Relaxed point defects in ScZn3N3 (P63/mmc)

Each is one defect in a periodic cell, named by the atoms that it adds and removes. Nearby atoms may have rearranged, and its site needn't be the most stable one. Unless it was free, the lattice is the bulk crystal's, which may come from another functional.

One N vacancy (N53Sc18Zn54, charge -3), relaxed in r2SCAN:
125
Lattice="9.9057 0 0 4.9529 8.5786 0 0 0 16.8888" pbc="T T T"
Sc 4.951 2.853 0.015
Sc 6.609 5.722 0.01
Sc 13.201 5.721 0.014
N 1.665 0.949 1.119
N 8.243 0.945 1.132
N 9.911 3.823 1.113
N 4.956 0.96 1.24
N 3.29 3.803 1.234
N 6.608 3.805 1.212
N 4.95 6.673 1.209
N 8.262 6.672 1.198
N 11.562 6.668 1.233
Zn 3.244 1.871 2.192
Zn 6.656 1.89 2.198
Zn 9.895 1.893 2.172
Zn 8.302 4.741 2.2
Zn 11.497 4.733 2.194
Zn 4.959 4.77 2.184
Zn 9.904 7.621 2.189
Zn 6.606 7.666 2.202
Zn 13.222 7.668 2.2
Zn 4.938 0.981 4.222
Zn 1.288 1.122 4.223
Zn 8.624 1.156 4.223
N 3.178 1.868 4.223
N 6.7 1.866 4.224
Zn 9.882 3.411 4.222
Zn 3.283 3.802 4.223
Zn 6.626 3.81 4.223
N 8.341 4.693 4.223
N 11.464 4.675 4.223
N 4.944 4.757 4.222
Zn 8.224 6.645 4.222
Zn 11.573 6.639 4.223
Zn 4.959 6.69 4.223
N 9.906 7.625 4.222
N 6.591 7.725 4.223
N 13.217 7.721 4.224
Zn 6.655 1.89 6.25
Zn 8.303 4.74 6.245
Zn 6.607 7.666 6.244
Zn 13.222 7.667 6.248
Zn 3.244 1.87 6.254
Zn 9.894 1.895 6.271
Zn 11.498 4.732 6.253
Zn 4.959 4.769 6.26
Zn 9.903 7.619 6.255
N 4.955 0.956 7.204
N 3.292 3.803 7.214
N 6.607 3.807 7.233
N 4.952 6.672 7.236
N 8.262 6.672 7.246
N 11.561 6.668 7.215
N 1.663 0.949 7.326
N 8.245 0.947 7.313
N 9.911 3.821 7.332
Sc 4.955 2.848 8.431
Sc 6.611 5.722 8.436
Sc 13.202 5.723 8.432
Sc 0.005 0.001 8.467
Sc 6.608 0.001 8.455
Sc 1.652 2.859 8.474
Sc 8.26 2.864 8.47
Sc 9.9 5.721 8.464
Sc 8.253 8.571 8.46
N 3.318 1.913 9.735
N 6.6 1.908 9.729
N 4.959 4.768 9.706
N 8.253 4.772 9.738
N 11.572 4.775 9.737
N 6.61 7.622 9.734
N 9.912 7.629 9.736
N 13.207 7.62 9.728
N 9.908 1.906 9.751
Zn 8.25 0.949 10.63
Zn 1.661 0.953 10.631
Zn 4.957 0.957 10.627
Zn 3.315 3.818 10.623
Zn 6.596 3.814 10.622
Zn 9.91 3.819 10.63
Zn 4.952 6.664 10.62
Zn 8.254 6.672 10.629
Zn 11.561 6.673 10.628
N 1.652 0.954 12.667
N 4.954 0.956 12.667
N 8.254 0.954 12.668
Zn 3.302 1.908 12.667
Zn 6.603 1.908 12.667
Zn 9.905 1.907 12.667
N 3.304 3.815 12.666
N 6.603 3.815 12.667
N 9.906 3.815 12.667
Zn 4.952 4.766 12.666
Zn 8.253 4.767 12.667
Zn 11.558 4.767 12.667
N 4.953 6.673 12.666
N 8.255 6.674 12.667
N 11.557 6.674 12.667
Zn 6.602 7.625 12.666
Zn 9.905 7.627 12.667
Zn 13.207 7.625 12.667
Zn 8.249 0.95 14.706
Zn 1.661 0.952 14.703
Zn 4.956 0.957 14.706
Zn 3.316 3.818 14.71
Zn 6.596 3.814 14.712
Zn 9.91 3.819 14.703
Zn 4.952 6.666 14.712
Zn 8.255 6.673 14.704
Zn 11.562 6.673 14.706
N 3.317 1.912 15.598
N 6.598 1.91 15.609
N 9.909 1.907 15.582
N 4.958 4.77 15.625
N 8.253 4.773 15.598
N 11.572 4.774 15.595
N 6.61 7.622 15.6
N 9.912 7.63 15.597
N 13.208 7.62 15.607
Sc 0.005 0.003 16.866
Sc 1.653 2.861 16.86
Sc 8.263 2.863 16.866
Sc 9.903 5.723 16.87
Sc 8.255 8.571 16.873
Sc 11.56 8.577 16.88

One N vacancy (N53Sc18Zn54, charge -2, atomic moments summing to 0.7 μB), relaxed in r2SCAN:
125
Lattice="9.9057 0 0 4.9529 8.5786 0 0 0 16.8888" pbc="T T T"
Sc 4.95 2.853 0.018
Sc 6.609 5.721 0.02
Sc 13.201 5.72 0.019
N 1.661 0.947 1.138
N 8.245 0.945 1.145
N 9.908 3.821 1.135
N 6.607 3.803 1.237
N 4.95 6.674 1.235
N 8.257 6.669 1.229
N 11.56 6.667 1.248
N 4.954 0.956 1.251
N 3.291 3.804 1.251
Zn 3.248 1.873 2.191
Zn 6.653 1.882 2.194
Zn 9.9 1.9 2.168
Zn 8.302 4.736 2.198
Zn 11.503 4.732 2.193
Zn 4.956 4.767 2.183
Zn 9.905 7.622 2.188
Zn 6.605 7.672 2.199
Zn 13.214 7.672 2.196
Zn 4.943 0.978 4.222
Zn 1.297 1.134 4.222
Zn 8.611 1.151 4.223
N 3.187 1.869 4.223
N 6.703 1.865 4.223
Zn 9.892 3.412 4.222
Zn 3.287 3.802 4.223
Zn 6.622 3.805 4.222
N 8.339 4.691 4.223
N 11.469 4.68 4.224
N 4.949 4.761 4.222
Zn 8.225 6.648 4.222
Zn 11.575 6.643 4.223
Zn 4.957 6.69 4.223
N 9.906 7.623 4.222
N 6.588 7.729 4.222
N 13.22 7.726 4.223
Zn 8.302 4.736 6.247
Zn 6.605 7.672 6.246
Zn 3.248 1.873 6.255
Zn 6.652 1.883 6.253
Zn 9.901 1.9 6.277
Zn 11.503 4.731 6.254
Zn 4.956 4.767 6.261
Zn 9.905 7.621 6.255
Zn 13.214 7.671 6.251
N 4.953 0.953 7.193
N 3.293 3.803 7.198
N 6.607 3.805 7.208
N 4.952 6.674 7.209
N 8.257 6.669 7.214
N 11.559 6.667 7.199
N 1.66 0.946 7.307
N 8.245 0.946 7.3
N 9.907 3.82 7.31
Sc 4.955 2.848 8.427
Sc 6.612 5.722 8.426
Sc 13.202 5.723 8.427
Sc 0.003 0.001 8.465
Sc 6.608 0.001 8.455
Sc 1.651 2.858 8.47
Sc 8.26 2.861 8.468
Sc 9.901 5.72 8.459
Sc 8.254 8.572 8.456
N 3.316 1.912 9.72
N 6.6 1.909 9.717
N 9.91 1.908 9.737
N 4.959 4.768 9.69
N 8.253 4.774 9.722
N 11.57 4.775 9.721
N 6.611 7.621 9.72
N 9.911 7.629 9.721
N 13.208 7.62 9.717
Zn 8.251 0.95 10.631
Zn 1.661 0.951 10.631
Zn 4.956 0.958 10.627
Zn 3.315 3.818 10.622
Zn 6.596 3.816 10.622
Zn 9.909 3.82 10.63
Zn 4.954 6.663 10.62
Zn 8.254 6.672 10.628
Zn 11.562 6.672 10.628
N 1.652 0.954 12.667
N 4.954 0.955 12.667
N 8.255 0.954 12.668
Zn 3.302 1.908 12.667
Zn 6.603 1.908 12.667
Zn 9.905 1.908 12.667
N 3.304 3.815 12.667
N 6.604 3.815 12.667
N 9.906 3.816 12.667
Zn 4.952 4.766 12.666
Zn 8.253 4.767 12.667
Zn 11.558 4.767 12.667
N 4.953 6.673 12.666
N 8.255 6.674 12.667
N 11.557 6.674 12.667
Zn 6.602 7.625 12.666
Zn 9.906 7.627 12.667
Zn 13.207 7.625 12.667
Zn 1.661 0.951 14.703
Zn 4.956 0.958 14.707
Zn 8.25 0.95 14.705
Zn 3.315 3.818 14.712
Zn 6.596 3.817 14.713
Zn 9.909 3.821 14.704
Zn 4.954 6.664 14.712
Zn 8.254 6.672 14.704
Zn 11.562 6.672 14.707
N 3.316 1.911 15.613
N 6.599 1.91 15.62
N 9.91 1.908 15.597
N 4.958 4.77 15.641
N 8.253 4.775 15.613
N 11.57 4.775 15.611
N 6.611 7.62 15.614
N 9.911 7.629 15.612
N 13.209 7.619 15.618
Sc 0.004 0.002 16.869
Sc 1.652 2.859 16.865
Sc 8.262 2.861 16.868
Sc 9.904 5.721 16.875
Sc 8.254 8.573 16.878
Sc 11.56 8.576 16.88

One Zn vacancy (N54Sc18Zn53, charge -2), loosely relaxed in r2SCAN:
125
Lattice="9.9057 0 0 4.9529 8.5786 0 0 0 16.8888" pbc="T T T"
Sc 9.905 0.071 0.133
Sc 8.316 2.825 0.135
Sc 11.493 2.823 0.142
N 1.74 0.902 1.19
N 8.16 0.9 1.189
N 4.952 0.953 1.244
N 9.905 3.919 1.188
N 8.256 6.674 1.238
N 11.554 6.672 1.245
N 3.297 3.811 1.27
N 6.602 3.81 1.265
N 4.949 6.673 1.265
Zn 3.301 1.878 2.168
Zn 6.607 1.878 2.17
Zn 4.952 4.767 2.175
Zn 8.278 4.778 2.168
Zn 11.531 4.78 2.17
Zn 6.624 7.642 2.168
Zn 9.907 7.628 2.168
Zn 13.183 7.644 2.17
Zn 1.564 1.003 4.039
Zn 8.328 0.998 4.046
Zn 9.905 3.714 4.039
Zn 4.95 0.959 4.207
N 3.281 1.89 4.209
N 6.615 1.893 4.211
Zn 3.292 3.807 4.187
Zn 6.613 3.809 4.188
N 4.951 4.765 4.226
N 8.275 4.758 4.211
N 11.533 4.757 4.211
Zn 4.953 6.683 4.188
Zn 8.25 6.67 4.206
Zn 11.561 6.668 4.207
N 6.607 7.648 4.211
N 9.905 7.625 4.22
N 13.202 7.644 4.211
N 9.897 1.902 4.427
Zn 3.26 1.887 6.228
Zn 6.635 1.888 6.23
Zn 8.287 4.74 6.229
Zn 11.518 4.74 6.229
Zn 4.951 4.766 6.246
Zn 6.597 7.668 6.229
Zn 13.206 7.664 6.231
Zn 9.903 1.906 6.326
Zn 9.904 7.625 6.255
N 8.236 0.944 7.249
N 4.947 0.954 7.188
N 3.293 3.807 7.188
N 6.605 3.808 7.189
N 4.949 6.677 7.188
N 8.248 6.669 7.187
N 11.555 6.668 7.189
N 1.659 0.944 7.251
N 9.901 3.826 7.25
Sc 3.298 0.002 8.442
Sc 6.604 0.003 8.443
Sc 4.952 2.854 8.422
Sc 6.61 5.724 8.42
Sc 9.903 5.716 8.443
Sc 13.202 5.723 8.421
Sc 1.654 2.863 8.455
Sc 8.249 2.863 8.457
Sc 4.95 8.573 8.457
N 3.308 1.913 9.697
N 6.604 1.913 9.698
N 9.909 1.911 9.713
N 4.957 4.77 9.676
N 8.253 4.773 9.698
N 11.565 4.773 9.697
N 6.606 7.626 9.698
N 9.908 7.63 9.696
N 13.21 7.625 9.698
Zn 1.656 0.953 10.635
Zn 4.953 0.961 10.623
Zn 8.252 0.953 10.635
Zn 3.314 3.822 10.627
Zn 6.594 3.822 10.628
Zn 9.906 3.82 10.633
Zn 4.954 6.661 10.628
Zn 8.252 6.673 10.623
Zn 11.56 6.672 10.624
N 1.651 0.954 12.673
N 4.955 0.955 12.651
N 8.258 0.954 12.674
Zn 3.302 1.906 12.692
Zn 6.605 1.906 12.691
Zn 9.906 1.907 12.678
N 3.305 3.813 12.662
N 6.605 3.814 12.663
N 9.908 3.813 12.673
Zn 4.953 4.765 12.728
Zn 8.255 4.765 12.692
Zn 11.558 4.765 12.692
N 4.954 6.671 12.663
N 8.256 6.673 12.651
N 11.559 6.673 12.652
Zn 6.604 7.624 12.693
Zn 9.906 7.625 12.679
Zn 13.209 7.624 12.692
Zn 1.643 0.963 14.739
Zn 4.953 0.958 14.707
Zn 8.264 0.961 14.738
Zn 3.274 3.797 14.736
Zn 6.634 3.797 14.735
Zn 9.908 3.805 14.739
Zn 4.954 6.709 14.735
Zn 8.255 6.674 14.706
Zn 11.557 6.673 14.708
N 3.312 1.911 15.62
N 6.602 1.912 15.627
N 4.958 4.773 15.637
N 8.254 4.777 15.621
N 11.565 4.776 15.62
N 6.612 7.624 15.621
N 9.908 7.631 15.577
N 13.209 7.624 15.625
N 9.909 1.911 15.678
Sc 3.298 0 16.869
Sc 4.947 2.85 16.883
Sc 6.611 5.725 16.882
Sc 9.903 5.719 16.867
Sc 13.195 5.724 16.885
Sc 11.554 8.575 16.865

One Sc vacancy (N54Sc17Zn54, charge -3), loosely relaxed in r2SCAN:
125
Lattice="9.9057 0 0 4.9529 8.5786 0 0 0 16.8888" pbc="T T T"
Sc 3.239 0.006 0.002
Sc 1.626 2.805 0.001
Sc 8.285 2.802 -0.001
Sc 4.95 2.863 0.016
Sc 6.569 5.784 -0.002
N 4.95 0.958 1.245
N 3.304 3.81 1.249
N 9.902 3.8 1.247
N 8.244 6.677 1.249
N 11.563 6.679 1.247
N 1.756 1.016 1.329
N 8.144 1.016 1.325
N 6.59 3.807 1.252
N 4.951 6.548 1.324
Zn 9.905 1.737 2.041
Zn 6.457 7.712 2.04
Zn 13.356 7.713 2.036
Zn 8.234 4.758 2.128
Zn 11.573 4.76 2.128
Zn 9.906 7.646 2.13
Zn 3.336 1.928 2.186
Zn 6.568 1.928 2.185
Zn 4.952 4.728 2.185
Zn 1.655 0.956 4.125
Zn 8.25 0.955 4.124
Zn 9.905 3.795 4.085
Zn 4.952 6.668 4.124
Zn 8.238 6.681 4.088
Zn 11.571 6.681 4.089
Zn 4.952 0.948 4.208
N 9.904 1.899 4.199
Zn 3.297 3.816 4.208
Zn 6.608 3.815 4.206
N 8.259 4.769 4.203
N 11.549 4.769 4.204
N 6.596 7.628 4.198
N 9.903 7.617 4.204
N 13.211 7.627 4.2
N 3.306 1.909 4.261
N 6.596 1.909 4.26
N 4.951 4.759 4.26
Zn 9.904 1.905 6.215
Zn 8.266 4.774 6.226
Zn 11.543 4.774 6.227
Zn 6.602 7.628 6.215
Zn 9.905 7.611 6.227
Zn 13.209 7.628 6.216
Zn 3.295 1.905 6.266
Zn 6.607 1.905 6.264
Zn 4.952 4.773 6.264
N 4.95 0.946 7.203
N 1.644 0.951 7.201
N 8.253 0.952 7.201
N 3.296 3.815 7.206
N 6.604 3.815 7.205
N 9.902 3.813 7.188
N 4.95 6.674 7.2
N 8.253 6.672 7.188
N 11.552 6.671 7.189
Sc 3.3 0.001 8.443
Sc 6.604 0.001 8.444
Sc 9.904 0.001 8.444
Sc 8.257 2.862 8.445
Sc 11.553 2.861 8.443
Sc 6.605 5.725 8.443
Sc 9.905 5.721 8.437
Sc 13.207 5.726 8.444
Sc 4.953 2.858 8.45
N 3.303 1.911 9.695
N 6.608 1.91 9.696
N 9.909 1.907 9.687
N 4.956 4.77 9.695
N 8.254 4.769 9.684
N 11.563 4.768 9.683
N 6.603 7.632 9.687
N 9.907 7.635 9.684
N 13.211 7.632 9.689
Zn 9.906 3.809 10.623
Zn 8.249 6.678 10.624
Zn 11.56 6.677 10.623
Zn 1.649 0.954 10.67
Zn 4.953 0.973 10.655
Zn 8.257 0.954 10.671
Zn 3.316 3.807 10.657
Zn 6.593 3.807 10.658
Zn 4.952 6.676 10.67
N 9.908 3.82 12.627
N 8.262 6.671 12.627
N 11.551 6.67 12.627
N 1.649 0.953 12.686
N 4.955 0.963 12.678
N 8.261 0.952 12.688
N 3.311 3.812 12.68
N 6.6 3.812 12.68
Zn 8.252 4.764 12.68
Zn 11.562 4.764 12.679
N 4.954 6.682 12.687
Zn 9.906 7.632 12.677
Zn 3.288 1.9 12.795
Zn 6.62 1.9 12.796
Zn 9.907 1.911 12.763
Zn 4.954 4.787 12.797
Zn 6.609 7.625 12.76
Zn 13.203 7.624 12.761
Zn 9.907 3.856 14.702
Zn 8.29 6.654 14.702
Zn 11.52 6.654 14.701
Zn 4.953 0.937 14.752
Zn 8.401 0.87 14.847
Zn 3.288 3.824 14.755
Zn 6.623 3.827 14.754
Zn 4.953 6.845 14.842
Zn 1.502 0.869 14.851
N 3.297 1.905 15.635
N 6.615 1.908 15.635
N 9.907 2.036 15.564
N 4.958 4.783 15.636
N 8.266 4.775 15.634
N 11.556 4.773 15.639
N 6.714 7.566 15.561
N 9.908 7.627 15.64
N 13.101 7.566 15.559
Sc 6.665 0.002 16.885
Sc 9.906 5.723 16.867
Sc 13.236 5.777 16.884

One interstitial N atom (N55Sc18Zn54, charge +1, atomic moments summing to 1.5 μB), loosely relaxed in r2SCAN:
127
Lattice="9.9057 0 0 4.9529 8.5786 0 0 0 16.8888" pbc="T T T"
Sc 4.952 2.856 0.004
Sc 8.25 2.858 0.001
Sc 11.55 2.855 0.002
Sc 6.602 5.718 0.004
Sc 9.902 5.718 0.001
Sc 13.206 5.72 0.004
Sc 8.253 8.577 0.001
Sc 14.855 8.576 0.001
N 1.644 0.949 1.247
N 4.947 0.95 1.243
N 8.249 0.95 1.244
N 3.296 3.809 1.246
N 9.899 3.807 1.247
N 4.948 6.668 1.25
N 11.552 6.668 1.241
N 6.598 3.809 1.25
N 8.249 6.669 1.25
Zn 3.294 1.905 2.169
Zn 6.603 1.905 2.168
Zn 9.9 1.903 2.176
Zn 4.949 4.764 2.176
Zn 8.252 4.759 2.17
Zn 11.551 4.76 2.168
Zn 6.596 7.627 2.169
Zn 9.906 7.625 2.164
Zn 13.206 7.626 2.167
Zn 1.647 0.954 4.198
Zn 4.949 0.952 4.172
Zn 8.256 0.954 4.209
N 3.297 1.905 4.207
N 6.599 1.905 4.197
N 9.903 1.905 4.22
Zn 3.301 3.812 4.194
Zn 6.602 3.812 4.199
Zn 9.904 3.81 4.2
N 4.949 4.764 4.223
N 8.252 4.764 4.206
N 11.553 4.763 4.207
Zn 4.952 6.67 4.199
Zn 8.253 6.672 4.166
Zn 11.554 6.67 4.172
N 6.601 7.624 4.207
N 9.902 7.623 4.196
N 13.204 7.622 4.195
Zn 3.296 1.897 6.223
Zn 6.558 1.872 6.207
Zn 8.251 4.779 6.217
Zn 11.544 4.766 6.223
Zn 6.612 7.615 6.218
Zn 9.891 7.617 6.208
Zn 13.156 7.604 6.205
Zn 9.897 1.9 6.256
Zn 4.942 4.76 6.251
N 8.214 0.929 7.148
N 4.927 0.939 7.164
N 1.625 0.952 7.207
N 3.273 3.796 7.199
N 6.582 3.812 7.172
N 9.891 3.789 7.206
N 4.94 6.653 7.174
N 8.239 6.663 7.175
N 11.534 6.657 7.163
Sc 8.137 2.886 8.339
Sc 4.919 8.466 8.34
Sc 1.711 2.896 8.402
Sc 9.897 5.719 8.391
Sc 8.249 8.571 8.394
Sc 11.522 8.559 8.38
Sc 4.936 2.85 8.452
Sc 6.592 5.714 8.459
Sc 13.189 5.711 8.455
N 9.561 1.711 9.568
N 3.359 1.902 9.67
N 6.569 1.9 9.664
N 4.959 4.771 9.691
N 8.257 4.754 9.681
N 11.579 4.819 9.67
N 6.592 7.635 9.682
N 9.892 7.618 9.665
N 13.187 7.601 9.662
N 10.464 2.23 10.314
Zn 4.969 0.942 10.627
Zn 3.305 3.814 10.644
Zn 6.612 3.802 10.643
Zn 4.947 6.684 10.644
Zn 8.246 6.668 10.628
Zn 11.557 6.694 10.627
Zn 7.994 0.804 10.672
Zn 2.007 0.784 10.751
Zn 9.935 4.21 10.752
N 8.305 0.985 12.642
Zn 9.97 1.944 12.575
N 1.702 0.944 12.728
N 4.984 0.951 12.664
Zn 6.628 1.91 12.733
N 3.308 3.817 12.667
N 6.602 3.812 12.67
N 9.923 3.864 12.727
Zn 4.955 4.768 12.674
N 4.953 6.672 12.671
N 8.257 6.673 12.661
N 11.573 6.704 12.663
Zn 9.903 7.623 12.687
Zn 13.226 7.647 12.734
Zn 3.348 1.922 12.761
Zn 8.238 4.766 12.751
Zn 11.593 4.802 12.762
Zn 6.598 7.612 12.75
Zn 4.963 0.943 14.719
Zn 1.647 0.956 14.731
Zn 8.29 0.975 14.702
Zn 3.308 3.816 14.726
Zn 6.591 3.812 14.722
Zn 9.906 3.809 14.731
Zn 4.945 6.662 14.724
Zn 8.257 6.674 14.722
Zn 11.552 6.688 14.719
N 3.312 1.911 15.645
N 6.613 1.906 15.63
N 9.911 1.911 15.643
N 4.953 4.766 15.642
N 8.25 4.769 15.644
N 11.564 4.775 15.645
N 6.604 7.622 15.645
N 9.907 7.627 15.64
N 13.21 7.636 15.631
Sc 6.612 0.008 16.884

One interstitial N atom (N55Sc18Zn54, charge -1), relaxed in r2SCAN:
127
Lattice="9.9057 0 0 4.9529 8.5786 0 0 0 16.8888" pbc="T T T"
Sc 8.205 2.844 0.023
Sc 6.565 5.683 0.023
Sc 9.877 5.702 0.022
Sc 13.194 5.71 0.046
Sc 11.543 8.568 0.045
Sc 11.486 2.847 0.095
Sc 8.208 8.518 0.09
Sc 14.821 8.556 0.062
N 4.931 0.915 1.283
N 8.215 0.925 1.308
N 3.26 3.806 1.287
N 6.569 3.787 1.264
N 9.859 3.814 1.31
N 4.911 6.648 1.307
N 8.236 6.627 1.312
N 11.531 6.653 1.284
N 1.584 0.912 1.354
Zn 3.296 1.896 2.191
Zn 6.542 1.915 2.182
Zn 9.846 1.89 2.23
Zn 4.932 4.704 2.18
Zn 8.221 4.745 2.205
Zn 11.534 4.769 2.218
Zn 6.563 7.578 2.229
Zn 9.898 7.6 2.215
Zn 13.173 7.602 2.231
Zn 1.632 0.941 4.215
Zn 4.938 0.946 4.23
Zn 8.233 0.948 4.229
N 3.283 1.893 4.242
N 6.585 1.9 4.241
Zn 3.288 3.8 4.23
Zn 6.596 3.807 4.231
Zn 9.896 3.808 4.235
N 4.938 4.749 4.24
Zn 4.938 6.652 4.229
Zn 8.246 6.665 4.234
N 9.886 1.899 4.263
N 8.243 4.758 4.253
N 11.546 4.76 4.254
Zn 11.549 6.668 4.262
N 6.588 7.61 4.262
N 9.896 7.617 4.252
N 13.198 7.619 4.263
Zn 3.293 1.898 6.272
Zn 6.599 1.902 6.271
Zn 9.9 1.9 6.278
Zn 4.949 4.762 6.27
Zn 8.251 4.763 6.275
Zn 11.553 4.758 6.281
Zn 6.598 7.621 6.278
Zn 9.899 7.622 6.279
Zn 13.215 7.627 6.285
N 1.643 0.946 7.211
N 4.95 0.948 7.201
N 8.252 0.95 7.214
N 3.301 3.807 7.203
N 6.601 3.81 7.206
N 9.899 3.805 7.206
N 4.952 6.667 7.213
N 8.248 6.667 7.205
N 11.554 6.668 7.204
Sc 4.956 2.855 8.442
Sc 3.304 5.721 8.449
Sc 11.56 8.578 8.449
Sc 0.017 0.007 8.47
Sc 8.249 2.856 8.452
Sc 11.554 2.86 8.454
Sc 6.602 5.715 8.451
Sc 9.906 5.717 8.455
Sc 8.255 8.573 8.454
N 3.308 1.909 9.668
N 6.623 1.91 9.681
N 9.925 1.905 9.712
N 4.967 4.777 9.678
N 8.254 4.765 9.705
N 11.549 4.772 9.679
N 6.612 7.642 9.713
N 9.907 7.614 9.679
N 13.209 7.626 9.7
Zn 8.278 0.945 10.631
Zn 4.948 0.958 10.596
Zn 3.305 3.803 10.597
Zn 6.608 3.812 10.625
Zn 9.895 3.808 10.633
Zn 4.958 6.693 10.629
Zn 8.245 6.664 10.633
Zn 11.558 6.672 10.627
Zn 1.719 0.991 10.691
N 5.027 0.938 12.545
N 3.326 3.884 12.547
Zn 6.662 1.911 12.61
Zn 4.986 4.812 12.61
Zn 11.552 4.764 12.622
Zn 9.902 7.622 12.621
N 1.743 1.006 12.741
N 8.316 0.957 12.668
Zn 9.97 1.907 12.681
N 6.608 3.814 12.678
N 9.906 3.816 12.676
Zn 8.256 4.766 12.712
N 4.987 6.721 12.667
N 8.257 6.671 12.675
N 11.562 6.675 12.673
Zn 13.209 7.626 12.675
Zn 6.636 7.681 12.682
Zn 3.416 1.971 12.915
Zn 5.233 0.825 14.597
Zn 3.332 4.116 14.599
Zn 8.275 0.941 14.724
Zn 6.574 3.792 14.726
Zn 9.908 3.791 14.727
Zn 4.954 6.695 14.722
Zn 8.241 6.68 14.726
Zn 11.536 6.659 14.722
Zn 1.512 0.872 14.777
N 3.898 2.247 14.965
N 9.894 7.625 15.65
N 6.687 1.874 15.672
N 9.85 1.892 15.684
N 8.248 4.761 15.655
N 11.551 4.755 15.651
N 4.969 4.854 15.674
N 6.567 7.58 15.686
N 13.19 7.613 15.673
N 2.972 1.715 15.934
Sc 4.82 2.785 16.779

One interstitial N atom (N55Sc18Zn54, charge -3), loosely relaxed in r2SCAN:
127
Lattice="9.9057 0 0 4.9529 8.5786 0 0 0 16.8888" pbc="T T T"
Sc 14.848 8.577 0.301
N 1.883 1.085 1.01
N 8.011 1.089 0.998
N 4.953 6.395 1.001
N 4.951 0.96 1.219
N 3.306 3.808 1.219
N 6.6 3.808 1.207
N 9.907 3.8 1.272
N 8.247 6.674 1.272
N 11.559 6.674 1.275
Zn 3.323 1.917 2.145
Zn 6.583 1.917 2.144
Zn 4.953 4.74 2.144
Zn 9.928 1.96 2.223
Zn 8.249 4.759 2.165
Zn 11.566 4.76 2.166
Zn 6.642 7.597 2.218
Zn 9.902 7.639 2.165
Zn 13.144 7.608 2.221
N 9.894 -0.001 2.397
Zn 1.568 0.9 4.125
Zn 8.358 0.894 4.11
Zn 4.948 6.786 4.113
Zn 4.957 0.972 4.195
N 3.268 1.885 4.2
N 6.65 1.88 4.198
Zn 3.32 3.805 4.194
Zn 6.587 3.802 4.192
Zn 9.905 3.834 4.248
N 4.953 4.816 4.198
N 8.244 4.758 4.229
N 11.566 4.755 4.23
Zn 8.272 6.66 4.242
Zn 11.525 6.654 4.246
N 9.9 7.638 4.229
N 9.912 1.973 4.423
N 6.661 7.589 4.42
N 13.136 7.585 4.415
Zn 3.258 1.878 6.224
Zn 6.656 1.876 6.221
Zn 4.954 4.822 6.221
Zn 9.907 1.908 6.343
Zn 8.25 4.763 6.27
Zn 11.564 4.762 6.273
Zn 6.607 7.623 6.341
Zn 9.905 7.631 6.271
Zn 13.204 7.623 6.339
N 4.953 0.954 7.186
N 3.307 3.808 7.188
N 6.599 3.809 7.186
N 1.656 0.955 7.271
N 8.248 0.955 7.269
N 9.905 3.829 7.257
N 4.952 6.663 7.267
N 8.27 6.661 7.255
N 11.54 6.661 7.256
Sc 4.957 2.857 8.402
Sc 3.305 0.007 8.462
Sc 6.602 0.007 8.464
Sc 1.661 2.858 8.463
Sc 8.249 2.859 8.464
Sc 3.309 5.716 8.463
Sc 6.601 5.715 8.463
Sc 9.906 5.719 8.455
Sc 4.953 8.577 8.484
N 3.312 1.912 9.688
N 6.604 1.912 9.689
N 9.911 1.912 9.711
N 4.958 4.762 9.686
N 8.25 4.764 9.709
N 11.572 4.764 9.709
N 6.611 7.627 9.712
N 9.91 7.64 9.709
N 13.209 7.627 9.714
Zn 1.66 0.958 10.641
Zn 4.955 0.978 10.625
Zn 8.25 0.958 10.644
Zn 3.325 3.801 10.625
Zn 6.589 3.802 10.624
Zn 9.908 3.814 10.628
Zn 4.955 6.664 10.643
Zn 8.257 6.673 10.629
Zn 11.557 6.673 10.63
N 4.954 0.954 12.623
N 3.303 3.813 12.623
N 6.606 3.814 12.622
N 9.907 3.814 12.643
N 8.256 6.673 12.643
N 11.557 6.673 12.645
N 1.651 0.953 12.652
N 8.258 0.953 12.655
Zn 3.299 1.905 12.731
Zn 6.608 1.905 12.733
Zn 9.906 1.908 12.694
Zn 4.954 4.769 12.732
Zn 8.255 4.766 12.672
Zn 11.557 4.765 12.671
N 4.954 6.675 12.654
Zn 6.604 7.625 12.696
Zn 9.905 7.626 12.672
Zn 13.206 7.624 12.698
Zn 1.599 0.924 14.732
Zn 4.953 0.943 14.672
Zn 8.31 0.927 14.736
Zn 3.295 3.82 14.674
Zn 6.614 3.82 14.672
Zn 9.907 3.81 14.704
Zn 4.957 6.735 14.735
Zn 8.257 6.673 14.703
Zn 11.555 6.669 14.704
N 3.331 1.924 15.512
N 6.581 1.926 15.512
N 4.958 4.741 15.514
N 9.913 1.926 15.598
N 8.282 4.781 15.573
N 11.542 4.777 15.578
N 6.625 7.621 15.597
N 9.908 7.608 15.58
N 13.196 7.619 15.598
Sc 3.288 0.029 16.84
Sc 6.609 0.025 16.836
Sc 1.675 2.832 16.84
Sc 8.229 2.834 16.844
Sc 4.949 2.857 16.837
Sc 3.326 5.709 16.84
Sc 6.574 5.706 16.843
Sc 9.901 5.709 16.853
